Relaxed structures from a DFT study of (CH3)2NNH2 adsorbed on Ru(0001) precovered with 1.9 (EtCp) per nm²

They can include metastable forms and reference structures, such as a clean host or a free molecule. Learned potentials proposed many of the starting structures, and made any amorphous part.

A slab (C23H35N2Ru100), relaxed in rev-vdW-DF2 with the first 50 atoms held:
160
Lattice="13.5531 0 0 -6.7765 11.7373 0 0 0 25" pbc="T T F"
Ru 0 1.565 6
Ru 2.711 1.565 6
Ru 5.421 1.565 6
Ru 8.132 1.565 6
Ru 10.842 1.565 6
Ru -1.355 3.912 6
Ru 1.355 3.912 6
Ru 4.066 3.912 6
Ru 6.777 3.912 6
Ru 9.487 3.912 6
Ru -2.711 6.26 6
Ru 0 6.26 6
Ru 2.711 6.26 6
Ru 5.421 6.26 6
Ru 8.132 6.26 6
Ru -4.066 8.607 6
Ru -1.355 8.607 6
Ru 1.355 8.607 6
Ru 4.066 8.607 6
Ru 6.776 8.607 6
Ru -5.421 10.955 6
Ru -2.711 10.955 6
Ru 0 10.955 6
Ru 2.711 10.955 6
Ru 5.421 10.955 6
Ru 1.355 0.782 8.138
Ru 4.066 0.782 8.138
Ru 6.777 0.782 8.138
Ru 9.487 0.782 8.138
Ru 12.198 0.782 8.138
Ru 0 3.13 8.138
Ru 2.711 3.13 8.138
Ru 5.421 3.13 8.138
Ru 8.132 3.13 8.138
Ru 10.843 3.13 8.138
Ru -1.355 5.477 8.138
Ru 1.355 5.477 8.138
Ru 4.066 5.477 8.138
Ru 6.777 5.477 8.138
Ru 9.487 5.477 8.138
Ru -2.711 7.825 8.138
Ru 0 7.825 8.138
Ru 2.711 7.825 8.138
Ru 5.421 7.825 8.138
Ru 8.132 7.825 8.138
Ru -4.066 10.172 8.138
Ru -1.355 10.172 8.138
Ru 1.355 10.172 8.138
Ru 4.066 10.172 8.138
Ru 6.777 10.172 8.138
Ru -2.718 6.259 10.25
Ru 0.012 1.563 10.279
Ru 2.71 1.567 10.26
Ru 5.41 1.571 10.271
Ru 8.138 1.561 10.264
Ru 10.845 1.559 10.272
Ru -1.351 3.908 10.293
Ru 1.35 3.915 10.26
Ru 4.066 3.912 10.279
Ru 6.771 3.91 10.285
Ru 9.482 3.908 10.272
Ru -0.001 6.269 10.268
Ru 2.712 6.262 10.262
Ru 5.414 6.264 10.272
Ru 8.127 6.261 10.259
Ru -4.066 8.609 10.278
Ru -1.352 8.601 10.274
Ru 1.357 8.606 10.29
Ru 4.074 8.61 10.295
Ru 6.765 8.603 10.272
Ru -5.421 10.951 10.271
Ru -2.705 10.954 10.262
Ru 0.002 10.959 10.274
Ru 2.718 10.958 10.273
Ru 5.415 10.957 10.254
Ru 12.2 0.767 12.323
Ru -0.009 3.137 12.322
Ru 10.88 3.121 12.322
Ru 5.402 3.163 12.322
Ru 1.39 5.484 12.313
Ru 4.031 5.47 12.312
Ru 9.489 5.486 12.323
Ru 2.727 7.838 12.325
Ru 8.155 7.863 12.297
Ru -4.089 10.151 12.326
Ru -1.343 10.172 12.321
Ru 1.384 10.156 12.312
Ru 4.093 10.172 12.337
Ru 6.749 10.163 12.32
Ru 1.329 0.76 12.382
Ru 4.072 0.789 12.366
Ru 6.797 0.759 12.375
Ru 8.155 3.139 12.353
Ru -1.357 5.481 12.364
Ru 6.768 5.507 12.372
Ru -2.732 7.839 12.39
Ru 5.427 7.812 12.412
Ru 9.505 0.774 12.461
Ru 2.711 3.135 12.452
Ru 0.036 7.838 12.462
C 2.538 0.309 14.434
C 7.088 2.129 14.419
C -2.446 6.663 14.432
C 7.314 0.695 14.49
C 1.337 1.121 14.516
C 3.732 1.148 14.474
C 9.405 1.778 14.539
C 1.803 2.527 14.517
C 3.244 2.548 14.536
C 8.369 2.824 14.472
C -1.158 5.97 14.473
N 6.692 6.063 14.495
C -2.231 8.097 14.484
C -0.766 8.304 14.526
C 8.783 0.482 14.585
C -0.114 7.017 14.56
H 6.146 2.6 14.723
H 7.658 6.385 14.656
N 5.8 7.231 14.672
H -4.23 10.994 14.743
H 4.104 5.977 14.769
H -3.37 6.181 14.769
H 10.403 1.973 14.942
H 1.188 3.33 14.932
H 1.672 5.871 14.922
H 6.62 0.025 15.007
H 4.611 0.828 15.04
H 12.794 1.263 14.965
H 3.816 3.345 15.014
H 8.497 3.775 14.995
H -1.055 5.032 15.027
H 7.392 8.579 14.972
H -2.927 8.78 14.975
H -0.318 9.194 14.976
H 2.108 10.112 15.008
H 1.849 7.616 15.119
H 3.649 10.954 15.141
H 6.684 11.373 15.082
H 6.461 5.346 15.201
C 0.127 0.693 15.312
C 1.163 6.774 15.318
C 4.592 6.768 15.368
H 3.902 7.616 15.442
C 2.571 11.053 15.364
C 6.476 8.255 15.493
H 5.803 9.12 15.567
H 4.844 6.392 16.382
H 6.706 7.862 16.503
C 0.309 0.883 16.825
C 0.928 6.621 16.828
C 2.352 11.206 16.876
H 0.266 5.768 17.043
H 0.491 1.939 17.075
H 1.282 11.296 17.118
H 1.168 0.3 17.194
H 0.457 7.525 17.243
H 9.635 0.369 17.257
H 12.965 0.555 17.373
H 1.877 6.454 17.361
H 2.749 10.334 17.421

A slab (C23H35N2Ru100), relaxed in rev-vdW-DF2 with the first 50 atoms held:
160
Lattice="13.5531 0 0 -6.7765 11.7373 0 0 0 25" pbc="T T F"
Ru 0 1.565 6
Ru 2.711 1.565 6
Ru 5.421 1.565 6
Ru 8.132 1.565 6
Ru 10.842 1.565 6
Ru -1.355 3.912 6
Ru 1.355 3.912 6
Ru 4.066 3.912 6
Ru 6.777 3.912 6
Ru 9.487 3.912 6
Ru -2.711 6.26 6
Ru 0 6.26 6
Ru 2.711 6.26 6
Ru 5.421 6.26 6
Ru 8.132 6.26 6
Ru -4.066 8.607 6
Ru -1.355 8.607 6
Ru 1.355 8.607 6
Ru 4.066 8.607 6
Ru 6.776 8.607 6
Ru -5.421 10.955 6
Ru -2.711 10.955 6
Ru 0 10.955 6
Ru 2.711 10.955 6
Ru 5.421 10.955 6
Ru 1.355 0.782 8.138
Ru 4.066 0.782 8.138
Ru 6.777 0.782 8.138
Ru 9.487 0.782 8.138
Ru 12.198 0.782 8.138
Ru 0 3.13 8.138
Ru 2.711 3.13 8.138
Ru 5.421 3.13 8.138
Ru 8.132 3.13 8.138
Ru 10.843 3.13 8.138
Ru -1.355 5.477 8.138
Ru 1.355 5.477 8.138
Ru 4.066 5.477 8.138
Ru 6.777 5.477 8.138
Ru 9.487 5.477 8.138
Ru -2.711 7.825 8.138
Ru 0 7.825 8.138
Ru 2.711 7.825 8.138
Ru 5.421 7.825 8.138
Ru 8.132 7.825 8.138
Ru -4.066 10.172 8.138
Ru -1.355 10.172 8.138
Ru 1.355 10.172 8.138
Ru 4.066 10.172 8.138
Ru 6.777 10.172 8.138
Ru -2.711 10.952 10.246
Ru -0.005 1.555 10.262
Ru 2.714 1.566 10.277
Ru 5.425 1.566 10.269
Ru 8.131 1.563 10.287
Ru 10.846 1.567 10.294
Ru -1.367 3.918 10.264
Ru 1.361 3.915 10.265
Ru 4.074 3.915 10.296
Ru 6.773 3.909 10.269
Ru 9.483 3.922 10.28
Ru -2.715 6.256 10.256
Ru 0.012 6.27 10.256
Ru 2.714 6.255 10.27
Ru 5.413 6.255 10.279
Ru 8.135 6.253 10.266
Ru -4.067 8.599 10.266
Ru -1.344 8.606 10.267
Ru 1.358 8.613 10.288
Ru 4.069 8.61 10.274
Ru 6.778 8.603 10.283
Ru -5.429 10.962 10.259
Ru 0.003 10.963 10.271
Ru 2.714 10.955 10.272
Ru 5.418 10.957 10.266
Ru 9.487 0.803 12.327
Ru 2.684 3.143 12.316
Ru 5.446 3.148 12.335
Ru 8.136 3.147 12.334
Ru 10.809 3.112 12.319
Ru 0.026 3.153 12.314
Ru 1.337 5.442 12.301
Ru -1.339 5.46 12.349
Ru 6.78 5.455 12.327
Ru 0.034 7.832 12.331
Ru 5.453 7.808 12.304
Ru 8.113 7.812 12.306
Ru -4.072 10.162 12.302
Ru 1.379 10.159 12.326
Ru 4.049 10.176 12.328
Ru 1.335 0.789 12.357
Ru 4.057 0.798 12.383
Ru 12.169 0.781 12.441
Ru 4.05 5.475 12.412
Ru -2.721 7.836 12.355
Ru 2.726 7.806 12.385
Ru 6.776 10.13 12.426
Ru -1.335 10.191 12.355
Ru 6.81 0.804 12.458
Ru 9.484 5.483 12.478
C -1.651 7.02 14.392
C -2.467 11.424 14.427
C 0.895 0.4 14.455
C -0.444 1.025 14.531
C 4.556 1.11 14.484
C 6.022 1.29 14.534
C -1.711 5.565 14.462
N 2.833 7.234 14.5
C -2.99 7.566 14.483
C 6.027 10.421 14.508
C -6.109 10.675 14.482
C -1.189 10.703 14.457
C 5.335 11.727 14.533
H -0.041 3.141 14.623
C 10.412 5.216 14.562
C 9.63 6.419 14.595
C -0.124 11.734 14.56
N 3.688 6.034 14.669
H 1.858 6.956 14.684
H -0.753 7.59 14.667
H 5.426 7.221 14.765
H -3.398 10.967 14.769
H 3.863 1.816 14.946
H 5.588 9.524 14.948
H -5.379 9.97 14.889
H 1.652 10.556 14.882
H 11.124 0.122 14.982
H 1.714 0.83 15.043
H 6.49 2.182 14.957
H 10.063 4.275 14.994
H 2.054 4.733 14.959
H -0.944 5.002 14.996
H 7.748 7.394 14.969
H -3.199 8.519 14.975
H -1.103 9.775 15.034
H 8.641 0.554 15.13
H 11.855 2.671 15.062
C -0.643 2.372 15.169
H 7.741 5.642 15.203
H 3.104 7.954 15.188
C 1.16 11.459 15.303
H 5.577 5.579 15.431
C 4.913 6.45 15.366
C 8.344 6.55 15.371
C 2.977 5.029 15.485
H 3.623 4.144 15.563
H 4.679 6.831 16.382
H 2.753 5.427 16.494
C -0.229 2.399 16.647
H 0.843 2.183 16.768
C 0.928 11.265 16.809
C 8.595 6.759 16.872
H 0.257 10.414 17.004
H -0.432 3.386 17.091
H -4.376 7.675 17.055
H -0.791 1.645 17.22
H 7.244 0.424 17.252
H 9.157 5.913 17.296
H 1.878 11.076 17.331
H 7.645 6.85 17.421

A slab (C23H35N2Ru100), relaxed in rev-vdW-DF2 with the first 50 atoms held:
160
Lattice="13.5531 0 0 -6.7765 11.7373 0 0 0 25" pbc="T T F"
Ru 0 1.565 6
Ru 2.711 1.565 6
Ru 5.421 1.565 6
Ru 8.132 1.565 6
Ru 10.842 1.565 6
Ru -1.355 3.912 6
Ru 1.355 3.912 6
Ru 4.066 3.912 6
Ru 6.777 3.912 6
Ru 9.487 3.912 6
Ru -2.711 6.26 6
Ru 0 6.26 6
Ru 2.711 6.26 6
Ru 5.421 6.26 6
Ru 8.132 6.26 6
Ru -4.066 8.607 6
Ru -1.355 8.607 6
Ru 1.355 8.607 6
Ru 4.066 8.607 6
Ru 6.776 8.607 6
Ru -5.421 10.955 6
Ru -2.711 10.955 6
Ru 0 10.955 6
Ru 2.711 10.955 6
Ru 5.421 10.955 6
Ru 1.355 0.782 8.138
Ru 4.066 0.782 8.138
Ru 6.777 0.782 8.138
Ru 9.487 0.782 8.138
Ru 12.198 0.782 8.138
Ru 0 3.13 8.138
Ru 2.711 3.13 8.138
Ru 5.421 3.13 8.138
Ru 8.132 3.13 8.138
Ru 10.843 3.13 8.138
Ru -1.355 5.477 8.138
Ru 1.355 5.477 8.138
Ru 4.066 5.477 8.138
Ru 6.777 5.477 8.138
Ru 9.487 5.477 8.138
Ru -2.711 7.825 8.138
Ru 0 7.825 8.138
Ru 2.711 7.825 8.138
Ru 5.421 7.825 8.138
Ru 8.132 7.825 8.138
Ru -4.066 10.172 8.138
Ru -1.355 10.172 8.138
Ru 1.355 10.172 8.138
Ru 4.066 10.172 8.138
Ru 6.777 10.172 8.138
Ru 5.418 6.259 10.246
Ru 5.428 10.953 10.244
Ru -0.006 1.574 10.269
Ru 2.718 1.564 10.258
Ru 5.415 1.557 10.273
Ru 8.136 1.566 10.284
Ru 10.839 1.563 10.268
Ru -1.357 3.916 10.288
Ru 1.345 3.917 10.268
Ru 4.064 3.907 10.268
Ru 6.779 3.912 10.29
Ru 9.485 3.912 10.272
Ru -2.71 6.272 10.265
Ru 0.004 6.273 10.279
Ru 2.702 6.26 10.26
Ru 8.134 6.262 10.268
Ru -4.067 8.604 10.291
Ru -1.349 8.598 10.288
Ru 1.346 8.612 10.286
Ru 4.062 8.613 10.275
Ru 6.779 8.597 10.27
Ru -5.413 10.958 10.267
Ru -2.707 10.962 10.278
Ru 0 10.956 10.262
Ru 2.708 10.961 10.263
Ru 1.364 0.767 12.349
Ru 6.769 0.775 12.327
Ru 5.452 3.114 12.317
Ru 8.119 3.12 12.323
Ru -0.025 3.176 12.334
Ru 10.847 3.163 12.325
Ru -1.35 5.466 12.327
Ru 1.374 5.482 12.32
Ru 4.034 5.49 12.323
Ru 9.525 5.466 12.322
Ru -2.705 7.84 12.328
Ru 2.707 7.804 12.309
Ru -4.047 10.152 12.317
Ru -1.346 10.172 12.329
Ru 1.329 10.191 12.319
Ru 6.803 10.171 12.308
Ru 12.187 0.79 12.367
Ru 2.729 3.153 12.354
Ru 6.785 5.462 12.377
Ru 0.012 7.816 12.446
Ru 5.412 7.816 12.351
Ru 4.05 10.175 12.352
Ru 4.071 0.778 12.48
Ru 9.46 0.808 12.462
Ru 8.162 7.819 12.474
C 1.574 2.173 14.379
C 5.798 6.31 14.41
C 5.045 11.157 14.402
C 1.754 0.733 14.47
C 11.691 0.865 14.474
C 2.871 2.826 14.472
C 7.135 5.763 14.497
C 5.864 7.771 14.453
C 7.3 8.112 14.543
C 3.725 10.546 14.457
C 2.755 11.656 14.532
C 3.212 0.502 14.59
C 10.241 1.171 14.563
C 3.888 1.764 14.628
C 8.075 6.903 14.591
H 0.645 2.685 14.659
H 4.904 5.753 14.718
H 5.949 10.628 14.72
H 6.415 0.441 14.773
H 5.726 2.869 14.841
H -0.34 5.701 14.801
H -1.682 6.611 14.775
N 0.013 7.67 14.775
H 10.283 3.294 14.925
H 1.036 0.093 14.988
H 12.423 1.477 15.007
H 2.986 3.783 14.989
H 7.349 4.808 14.983
H 9.915 5.882 15.011
H 1.803 6.561 14.953
H 5.115 8.338 15.01
H -1.601 9.018 14.985
H 7.658 9.042 14.993
H 3.558 9.61 14.992
H -3.16 11.322 15.022
H 1.764 11.53 14.973
H 8.686 2.559 15.083
H 1.985 8.333 15.051
H 0.02 9.74 15.132
H -3.563 7.647 15.182
C 9.756 2.395 15.305
N -0.771 6.527 15.259
C 5.15 2.091 15.391
C 9.354 6.766 15.375
C 1.358 7.484 15.356
C -0.591 8.867 15.398
C 6.062 0.919 15.71
H 5.538 0.148 16.297
H 6.94 1.249 16.285
H 4.831 2.576 16.336
H 1.285 7.423 16.457
H -0.639 8.735 16.494
C 9.975 2.275 16.82
C 9.098 6.62 16.882
H 11.042 2.145 17.057
H 8.475 5.738 17.095
H 9.433 1.407 17.228
H 9.622 3.178 17.339
H 8.574 7.504 17.277
H -3.505 6.508 17.425

A slab (C23H35N2Ru100), relaxed in rev-vdW-DF2 with the first 50 atoms held:
160
Lattice="13.5531 0 0 -6.7765 11.7373 0 0 0 25" pbc="T T F"
Ru 0 1.565 6
Ru 2.711 1.565 6
Ru 5.421 1.565 6
Ru 8.132 1.565 6
Ru 10.842 1.565 6
Ru -1.355 3.912 6
Ru 1.355 3.912 6
Ru 4.066 3.912 6
Ru 6.777 3.912 6
Ru 9.487 3.912 6
Ru -2.711 6.26 6
Ru 0 6.26 6
Ru 2.711 6.26 6
Ru 5.421 6.26 6
Ru 8.132 6.26 6
Ru -4.066 8.607 6
Ru -1.355 8.607 6
Ru 1.355 8.607 6
Ru 4.066 8.607 6
Ru 6.776 8.607 6
Ru -5.421 10.955 6
Ru -2.711 10.955 6
Ru 0 10.955 6
Ru 2.711 10.955 6
Ru 5.421 10.955 6
Ru 1.355 0.782 8.138
Ru 4.066 0.782 8.138
Ru 6.777 0.782 8.138
Ru 9.487 0.782 8.138
Ru 12.198 0.782 8.138
Ru 0 3.13 8.138
Ru 2.711 3.13 8.138
Ru 5.421 3.13 8.138
Ru 8.132 3.13 8.138
Ru 10.843 3.13 8.138
Ru -1.355 5.477 8.138
Ru 1.355 5.477 8.138
Ru 4.066 5.477 8.138
Ru 6.777 5.477 8.138
Ru 9.487 5.477 8.138
Ru -2.711 7.825 8.138
Ru 0 7.825 8.138
Ru 2.711 7.825 8.138
Ru 5.421 7.825 8.138
Ru 8.132 7.825 8.138
Ru -4.066 10.172 8.138
Ru -1.355 10.172 8.138
Ru 1.355 10.172 8.138
Ru 4.066 10.172 8.138
Ru 6.777 10.172 8.138
Ru -0.001 1.557 10.274
Ru 2.717 1.568 10.284
Ru 5.429 1.568 10.268
Ru 8.128 1.569 10.273
Ru 10.847 1.566 10.304
Ru -1.355 3.909 10.262
Ru 1.352 3.916 10.264
Ru 4.072 3.917 10.29
Ru 6.773 3.912 10.253
Ru 9.492 3.923 10.281
Ru -2.711 6.259 10.259
Ru -0.001 6.262 10.278
Ru 2.712 6.254 10.275
Ru 5.408 6.256 10.274
Ru 8.126 6.263 10.269
Ru -4.067 8.613 10.264
Ru -1.357 8.597 10.271
Ru 1.353 8.604 10.288
Ru 4.063 8.606 10.27
Ru 6.775 8.604 10.271
Ru -5.425 10.958 10.26
Ru -2.706 10.958 10.264
Ru 0 10.961 10.266
Ru 2.701 10.962 10.265
Ru 5.426 10.96 10.268
Ru 4.074 0.814 12.306
Ru 9.487 0.827 12.321
Ru 0.02 3.147 12.317
Ru 2.732 3.136 12.317
Ru 5.435 3.148 12.334
Ru 8.113 3.14 12.321
Ru 10.838 3.121 12.323
Ru 1.324 5.453 12.311
Ru 6.75 5.465 12.321
Ru 0.012 7.794 12.32
Ru 5.47 7.838 12.304
Ru 8.097 7.825 12.332
Ru -4.06 10.176 12.316
Ru 1.374 10.187 12.345
Ru 4.069 10.161 12.318
Ru 1.398 0.813 12.416
Ru 12.198 0.795 12.447
Ru 4.054 5.479 12.406
Ru 9.448 5.467 12.38
Ru -2.709 7.827 12.358
Ru 2.726 7.792 12.386
Ru -1.366 10.191 12.388
Ru 6.781 10.168 12.364
Ru 6.783 0.798 12.463
Ru -1.359 5.476 12.457
C 9.629 6.736 14.427
C -0.21 9.77 14.432
C 7.548 0.164 14.528
C -0.642 1.207 14.544
C 0.835 1.249 14.513
C -2.33 5.028 14.521
C 9.764 5.294 14.515
C -1.622 6.282 14.535
C -2.615 7.381 14.468
N 3.186 7.39 14.51
H 3.992 10.267 14.523
C 1.081 10.459 14.456
C -1.275 10.743 14.511
C 6.927 10.713 14.463
C -5.467 11.626 14.469
C 5.724 11.566 14.541
C 6.123 0.354 14.587
H 1.719 5.263 14.717
N 3.7 6.01 14.657
H 8.71 7.255 14.732
H 3.981 8.027 14.666
H -0.318 8.73 14.752
H -4.488 11.321 14.848
H 8.253 0.894 14.934
H 1.405 2.076 14.939
H 12.31 1.991 15.012
H 8.873 3.391 14.967
H -1.921 4.112 14.954
H -0.647 6.403 15.009
H 5.68 6.633 15.016
H -2.48 8.307 15.032
H 6.975 9.778 15.031
H 1.918 10.043 15.023
H -2.233 10.534 14.995
H 10.479 0.16 15.143
H 4.415 1.574 15.065
H 5.959 2.423 15.132
H 7.771 4.763 15.08
H 2.473 7.57 15.236
C 4.441 11.08 15.155
H 2.982 4.16 15.322
C 8.802 4.443 15.312
C 2.652 5.207 15.309
C 5.471 1.463 15.381
C 4.91 6.013 15.504
H 5.284 4.981 15.555
H 2.474 5.567 16.344
H 4.678 6.388 16.52
H 5.267 9.647 16.594
C 4.614 10.533 16.579
C 9.054 4.515 16.825
C 5.545 1.206 16.893
H 3.641 10.254 17.012
H 10.065 4.161 17.079
H 5.055 0.257 17.16
H 6.591 1.149 17.23
H 8.961 5.55 17.191
H 5.071 11.293 17.232
H 8.33 3.891 17.374
H 5.047 2.012 17.456
